Relaxed structures: R-3m RbPrSe2(0001) on P-43m Cu3VSe4(110)

8 cells of RbPrSe2(0001) on 3 of Cu3VSe4(110), with [1-100] along [1-10]; the film is strained by +3.5% and −5.0% in the plane and +0.9% along its normal. The learned potential PET-MAD placed the film on the substrate, for up to three pairs of terminations. DFT then relaxed up to 6 Å on each side of the interface, with the rest of the substrate held and the rest of the film rigid, and the same atoms of each slab alone.

The interface (54 Cu, 24 Pr, 24 Rb, 120 Se and 18 V atoms), relaxed in r2SCAN+rVV10:
240
Lattice="0 7.8438 0 -16.6393 0 0 0 0 60.48" pbc="T T F"
Se -12.529 0.018 6.605
Se -6.983 0.018 6.605
Se -1.436 0.018 6.605
Cu -13.548 2.006 7.066
Cu -8.002 2.006 7.066
Cu -2.455 2.006 7.066
Cu -11.097 0.001 8.513
Cu -5.551 0.001 8.513
Cu -0.004 0.001 8.513
Se -15.176 5.954 8.463
Se -9.63 5.954 8.463
Se -4.083 5.954 8.463
V -13.879 7.822 8.54
V -8.333 7.822 8.54
V -2.786 7.822 8.54
Se -15.262 1.976 8.589
Se -9.715 1.976 8.589
Se -4.169 1.976 8.589
Se -12.512 7.818 10.448
Se -6.966 7.818 10.448
Se -1.419 7.818 10.448
Cu -13.846 1.952 10.509
Cu -8.299 1.952 10.509
Cu -2.753 1.952 10.509
Se -12.511 3.928 10.543
Se -6.965 3.928 10.543
Se -1.419 3.928 10.543
Cu -13.907 5.874 10.477
Cu -8.361 5.874 10.477
Cu -2.814 5.874 10.477
Se -15.224 2.002 12.459
Se -9.677 2.002 12.459
Se -4.131 2.002 12.459
V -13.866 3.922 12.459
Cu -11.093 3.922 12.459
V -8.32 3.922 12.459
Cu -5.546 3.922 12.459
V -2.773 3.922 12.459
Cu 0 3.922 12.459
Se -15.224 5.842 12.459
Se -9.677 5.842 12.459
Se -4.131 5.842 12.459
Cu -13.866 1.961 14.42
Cu -8.32 1.961 14.42
Cu -2.773 1.961 14.42
Se -12.508 3.922 14.38
Se -6.962 3.922 14.38
Se -1.415 3.922 14.38
Cu -13.866 5.883 14.42
Cu -8.32 5.883 14.42
Cu -2.773 5.883 14.42
Se -12.508 0 14.461
Se -6.962 0 14.461
Se -1.415 0 14.461
V -13.866 0 16.381
Cu -11.093 0 16.381
V -8.32 0 16.381
Cu -5.546 0 16.381
V -2.773 0 16.381
Cu 0 0 16.381
Se -15.224 1.92 16.381
Se -9.677 1.92 16.381
Se -4.131 1.92 16.381
Se -15.224 5.923 16.381
Se -9.677 5.923 16.381
Se -4.131 5.923 16.381
Se -12.508 0 18.302
Se -6.962 0 18.302
Se -1.415 0 18.302
Cu -13.866 1.961 18.342
Cu -8.32 1.961 18.342
Cu -2.773 1.961 18.342
Cu -13.866 5.883 18.342
Cu -8.32 5.883 18.342
Cu -2.773 5.883 18.342
Se -12.508 3.922 18.383
Se -6.962 3.922 18.383
Se -1.415 3.922 18.383
Se -15.224 2.002 20.303
Se -9.677 2.002 20.303
Se -4.131 2.002 20.303
V -13.866 3.922 20.303
Cu -11.093 3.922 20.303
V -8.32 3.922 20.303
Cu -5.546 3.922 20.303
V -2.773 3.922 20.303
Cu 0 3.922 20.303
Se -15.224 5.842 20.303
Se -9.677 5.842 20.303
Se -4.131 5.842 20.303
Se -12.508 3.922 22.223
Se -6.962 3.922 22.223
Se -1.415 3.922 22.223
Se -12.508 0 22.305
Se -6.962 0 22.305
Se -1.415 0 22.305
Cu -13.866 1.961 22.264
Cu -8.32 1.961 22.264
Cu -2.773 1.961 22.264
Cu -13.866 5.883 22.264
Cu -8.32 5.883 22.264
Cu -2.773 5.883 22.264
V -13.866 0 24.225
Cu -11.093 0 24.225
V -8.32 0 24.225
Cu -5.546 0 24.225
V -2.773 0 24.225
Cu 0 0 24.225
Se -15.224 1.92 24.225
Se -9.677 1.92 24.225
Se -4.131 1.92 24.225
Se -15.224 5.923 24.225
Se -9.677 5.923 24.225
Se -4.131 5.923 24.225
Se -6.948 0.011 26.142
Se -1.407 0.025 26.14
Cu -8.219 2.013 26.058
Cu -2.653 2.064 26.075
Se -12.592 4.001 26.137
Se -6.923 3.995 26.127
Se -12.52 0.015 26.152
Cu -13.879 1.985 26.163
Se -1.331 4.034 26.235
Cu -8.335 5.92 26.224
Cu -2.797 5.923 26.233
Cu -13.96 5.95 26.295
Se -9.748 2.04 27.849
Se -4.065 2.016 27.958
V -8.299 3.832 28.035
Cu -5.514 3.898 28.048
Cu -11.073 3.988 27.956
Se -15.23 2.014 28.119
V -13.836 3.854 28.137
V -2.747 3.9 28.128
Cu -16.627 3.964 28.232
Se -9.582 5.816 28.314
Se -4.107 5.828 28.287
Se -15.123 5.832 28.477
Se -6.992 3.46 29.88
Se -12.396 3.568 29.877
Se -1.545 3.688 30.039
Rb -0.857 0.183 30.13
Rb -12.907 0.349 30.112
Cu -8.638 5.02 30.378
Rb -5.072 0.361 30.508
Rb -8.831 0.537 30.526
Cu -3.483 5.005 30.53
Cu -13.967 5.165 30.465
Se -15.208 1.671 32.503
Se -4.726 5.516 32.479
Se -2.767 1.598 32.625
Se -11.021 1.661 32.645
Se -8.965 5.628 32.577
Se -13.164 5.733 32.573
Se -0.619 5.68 32.622
Se -6.886 1.624 32.822
Pr -13.174 3.051 34.127
Pr -0.631 3.082 34.103
Pr -15.258 7.05 34.238
Pr -8.988 3.027 34.267
Pr -4.748 2.99 34.26
Pr -6.836 6.925 34.302
Pr -2.672 6.95 34.257
Pr -11.077 7.012 34.264
Se -15.198 4.406 35.816
Se -11.078 4.421 35.823
Se -8.952 0.428 35.881
Se -4.787 0.43 35.911
Se -13.123 0.531 35.859
Se -0.655 0.542 35.878
Se -6.869 4.384 35.869
Se -2.703 4.379 35.867
Rb -15.201 1.864 38.214
Rb -11.041 1.864 38.214
Rb -6.881 1.864 38.214
Rb -2.721 1.864 38.214
Rb -13.121 5.786 38.214
Rb -8.961 5.786 38.214
Rb -4.801 5.786 38.214
Rb -0.641 5.786 38.214
Se -13.121 3.138 40.566
Se -8.961 3.138 40.566
Se -4.801 3.138 40.566
Se -0.642 3.138 40.566
Se -15.201 7.06 40.566
Se -11.041 7.06 40.566
Se -6.881 7.06 40.566
Se -2.721 7.06 40.566
Pr -13.122 0.557 42.209
Pr -8.962 0.557 42.209
Pr -4.802 0.557 42.209
Pr -0.642 0.557 42.209
Pr -15.202 4.479 42.209
Pr -11.042 4.479 42.209
Pr -6.882 4.479 42.209
Pr -2.722 4.479 42.209
Se -15.201 1.897 43.851
Se -11.041 1.897 43.851
Se -6.881 1.897 43.851
Se -2.722 1.897 43.851
Se -13.121 5.819 43.851
Se -8.961 5.819 43.851
Se -4.801 5.819 43.851
Se -0.642 5.819 43.851
Rb -13.121 3.172 46.203
Rb -8.961 3.172 46.203
Rb -4.801 3.172 46.203
Rb -0.641 3.172 46.203
Rb -15.201 7.094 46.203
Rb -11.041 7.094 46.203
Rb -6.881 7.094 46.203
Rb -2.721 7.094 46.203
Se -13.121 0.524 48.556
Se -8.961 0.524 48.556
Se -4.801 0.524 48.556
Se -0.642 0.524 48.556
Se -15.201 4.446 48.556
Se -11.041 4.446 48.556
Se -6.881 4.446 48.556
Se -2.721 4.446 48.556
Pr -15.204 1.913 50.183
Pr -11.044 1.913 50.183
Pr -6.884 1.913 50.183
Pr -2.725 1.913 50.183
Pr -13.124 5.783 50.247
Pr -8.965 5.783 50.247
Pr -4.805 5.783 50.247
Pr -0.645 5.783 50.247
Se -13.123 3.246 51.846
Se -8.963 3.246 51.846
Se -4.803 3.246 51.846
Se -0.643 3.246 51.846
Se -15.204 7.186 51.878
Se -11.044 7.186 51.878
Se -6.884 7.186 51.878
Se -2.725 7.186 51.878
Rb -13.124 0.744 53.906
Rb -8.965 0.744 53.906
Rb -4.805 0.744 53.906
Rb -0.645 0.744 53.906

The strained slab of R-3m RbPrSe2(0001) alone (24 Pr, 24 Rb and 48 Se atoms), relaxed in r2SCAN+rVV10:
96
Lattice="0 7.8438 0 -16.6393 0 0 0 0 38.4" pbc="T T F"
Rb -13.121 0.251 7.568
Rb -8.962 0.252 7.567
Rb -4.803 0.253 7.567
Rb -0.641 0.252 7.567
Se -15.202 1.657 9.552
Se -11.042 1.657 9.552
Se -6.883 1.657 9.552
Se -2.723 1.657 9.552
Se -13.122 5.617 9.593
Se -8.963 5.617 9.592
Se -4.803 5.618 9.591
Se -0.642 5.617 9.592
Pr -13.122 3.072 11.16
Pr -8.963 3.072 11.159
Pr -4.803 3.073 11.159
Pr -0.643 3.073 11.159
Pr -15.202 6.936 11.259
Pr -11.042 6.936 11.259
Pr -6.882 6.936 11.259
Pr -2.722 6.936 11.258
Se -13.122 0.51 12.849
Se -8.962 0.51 12.849
Se -4.802 0.51 12.848
Se -0.643 0.51 12.848
Se -15.203 4.372 12.841
Se -11.043 4.373 12.842
Se -6.882 4.373 12.841
Se -2.723 4.373 12.841
Rb -15.202 1.868 15.189
Rb -11.042 1.868 15.189
Rb -6.882 1.868 15.189
Rb -2.722 1.868 15.189
Rb -13.122 5.79 15.189
Rb -8.962 5.79 15.189
Rb -4.802 5.79 15.189
Rb -0.642 5.79 15.189
Se -13.122 3.142 17.542
Se -8.963 3.142 17.542
Se -4.803 3.142 17.542
Se -0.643 3.142 17.542
Se -15.202 7.064 17.542
Se -11.042 7.064 17.542
Se -6.882 7.064 17.542
Se -2.723 7.064 17.542
Pr -13.123 0.56 19.184
Pr -8.963 0.56 19.184
Pr -4.803 0.56 19.184
Pr -0.643 0.56 19.184
Pr -15.203 4.482 19.184
Pr -11.043 4.482 19.184
Pr -6.883 4.482 19.184
Pr -2.724 4.482 19.184
Se -15.202 1.901 20.826
Se -11.043 1.901 20.826
Se -6.883 1.901 20.826
Se -2.723 1.901 20.826
Se -13.122 5.823 20.826
Se -8.963 5.823 20.826
Se -4.803 5.823 20.826
Se -0.643 5.823 20.826
Rb -13.122 3.175 23.179
Rb -8.962 3.175 23.179
Rb -4.802 3.175 23.179
Rb -0.642 3.175 23.179
Rb -15.202 7.097 23.179
Rb -11.042 7.097 23.179
Rb -6.882 7.097 23.179
Rb -2.722 7.097 23.179
Se -13.122 0.527 25.532
Se -8.963 0.527 25.532
Se -4.803 0.527 25.532
Se -0.643 0.527 25.532
Se -15.202 4.449 25.532
Se -11.042 4.449 25.532
Se -6.882 4.449 25.532
Se -2.723 4.449 25.532
Pr -15.205 1.917 27.159
Pr -11.046 1.917 27.159
Pr -6.886 1.917 27.159
Pr -2.726 1.917 27.159
Pr -13.126 5.787 27.223
Pr -8.966 5.787 27.223
Pr -4.806 5.787 27.223
Pr -0.646 5.787 27.223
Se -13.124 3.249 28.822
Se -8.964 3.249 28.822
Se -4.804 3.249 28.822
Se -0.644 3.249 28.822
Se -15.205 7.19 28.854
Se -11.045 7.19 28.854
Se -6.886 7.19 28.854
Se -2.726 7.19 28.854
Rb -13.126 0.747 30.881
Rb -8.966 0.747 30.881
Rb -4.806 0.747 30.881
Rb -0.646 0.747 30.881
